Relaxed point defects in MnFe2Ge3 (Cmmm)

Each is one defect in a periodic cell, named by the atoms that it adds and removes. Nearby atoms may have rearranged, and its site needn't be the most stable one. Unless it was free, the lattice is the bulk crystal's, which may come from another functional.

Tl in place of one Ge atom (Fe16Ge23Mn8Tl, net moment 0.4 μB), relaxed in r2SCAN:
48
Lattice="4.9491 0 -8.2024 4.9491 0 8.2024 -4.9491 -8.7037 0" pbc="T T T"
Ge -0.004 -7.248 -6.16
Ge 2.475 -5.801 -6.162
Ge 4.945 -1.456 -6.16
Ge 2.475 -2.898 -6.146
Fe -1.237 -6.529 -4.098
Fe 1.237 -6.529 -4.104
Ge 0 -4.352 -4.101
Mn 2.475 -4.352 -4.101
Fe 1.237 -2.175 -4.098
Fe 3.712 -2.175 -4.098
Mn 4.949 0 -4.101
Ge 7.424 0 -4.096
Ge 2.475 -5.805 -2.056
Ge 0.004 -7.248 -2.042
Ge 2.475 -2.903 -2.04
Ge 4.953 -1.456 -2.042
Fe 1.249 -6.518 0
Fe 3.7 -6.518 0
Fe -1.191 -6.443 0
Fe 6.14 -6.443 0
Ge 0 -4.352 0
Mn 2.475 -4.372 0
Ge 4.949 -4.352 0
Mn 7.424 -4.331 0
Fe 1.191 -2.261 0
Fe 3.758 -2.261 0
Fe 6.198 -2.186 0
Fe 8.649 -2.186 0
Tl 2.475 0 0
Mn 5.055 0 0
Ge 7.424 0 0
Mn 9.793 0 0
Ge 0.004 -7.248 2.042
Ge 2.475 -2.903 2.04
Ge 4.953 -1.456 2.042
Ge 2.475 -5.805 2.056
Fe -1.237 -6.529 4.098
Fe 1.237 -6.529 4.104
Ge 0 -4.352 4.101
Mn 2.475 -4.352 4.101
Fe 1.237 -2.175 4.098
Fe 3.712 -2.175 4.098
Mn 4.949 0 4.101
Ge 7.424 0 4.096
Ge 2.475 -2.898 6.146
Ge -0.004 -7.248 6.16
Ge 2.475 -5.801 6.162
Ge 4.945 -1.456 6.16
